Relaxed structures: Al0.5625Ga0.4375As/In0.4375Al0.5625P on GaAs(001)

Each layer is strained to the substrate's lattice, and an alloy is one quasirandom cell.

A superlattice of the two layers (Al27As24Ga11In10P24), relaxed in r2SCAN:
96
Lattice="7.9917 0 0 0 7.9917 0 0 0 33.8896" pbc="T T T"
Ga 4.01 4.012 0.734
Al 7.978 4.014 0.667
Al 4.009 7.974 0.73
Al 7.977 7.977 0.687
As 1.986 0.003 2.105
As 1.979 3.994 2.103
As 6.013 4.014 2.134
As 6.005 7.972 2.136
Al 1.993 2.001 3.527
Ga 5.999 2 3.534
Ga 1.992 5.99 3.527
Ga 6 5.99 3.564
As 3.993 1.995 4.947
As 0.003 1.995 4.956
As 0.009 5.998 4.967
As 3.988 5.998 4.958
Al 0.002 0.003 6.381
Al 3.995 0.003 6.378
Ga 0.001 3.996 6.37
Ga 3.995 3.996 6.368
As 1.998 0.002 7.797
As 5.995 0.001 7.794
As 1.996 3.994 7.795
As 5.996 3.992 7.791
Al 1.993 2 9.213
Al 6 1.998 9.218
Al 1.992 5.992 9.21
Ga 5.997 5.989 9.214
As 0.003 2.001 10.647
As 3.994 1.998 10.616
As 3.992 5.994 10.623
As 0.002 5.992 10.65
Al 3.995 0.004 12.034
Ga 3.995 3.995 12.039
Al 0.003 0.002 12.073
Al 0.003 3.995 12.075
As 2.022 0.005 13.473
As 5.971 0.01 13.461
As 2.02 3.99 13.484
As 5.972 3.988 13.471
Al 2.046 1.993 14.911
Ga 5.945 1.995 14.907
Ga 2.047 5.997 14.896
Ga 5.949 5.999 14.868
As 0.001 1.996 16.227
As 7.977 5.996 16.197
As 3.994 1.987 16.414
As 4.017 6.004 16.379
Al 4.013 4.01 17.814
In 7.966 4.011 17.839
In 7.968 7.977 17.847
Al 4.014 7.976 17.856
P 2.11 4.089 19.202
P 2.095 7.9 19.242
P 5.892 0.002 19.323
P 5.872 3.993 19.284
Al 5.943 2.016 20.632
Al 2.048 5.976 20.617
Al 5.945 5.976 20.616
In 2.052 2.016 20.659
P 7.989 5.893 21.866
P 7.877 2.097 21.989
P 4 5.992 22.005
P 4.12 1.998 22.133
Al 4.026 4.03 23.374
Al 7.955 4.032 23.356
Al 4.029 7.956 23.376
In 7.951 7.955 23.367
P 2.003 3.999 24.62
P 2.106 0.001 24.714
P 5.98 4.11 24.738
P 5.877 7.883 24.833
In 2.062 2.025 26.215
In 5.939 2.023 26.213
In 2.059 5.97 26.216
Al 5.945 5.973 26.215
P 7.888 5.989 27.528
P 0.004 2.001 27.649
P 4.117 5.972 27.743
P 4.002 2.012 27.863
Al 4.032 4.027 29.14
In 7.951 4.034 29.116
Al 4.032 7.955 29.112
In 7.952 7.951 29.106
P 2.091 4.116 30.485
P 2.096 7.868 30.471
P 5.895 3.999 30.613
P 5.889 7.988 30.6
In 2.032 1.994 31.871
Al 5.959 1.996 31.917
Al 2.032 5.995 31.908
Al 5.961 5.995 31.922
P 0.001 6.002 33.206
P 7.902 1.992 33.282
P 3.995 5.994 33.279
P 4.085 1.996 33.355
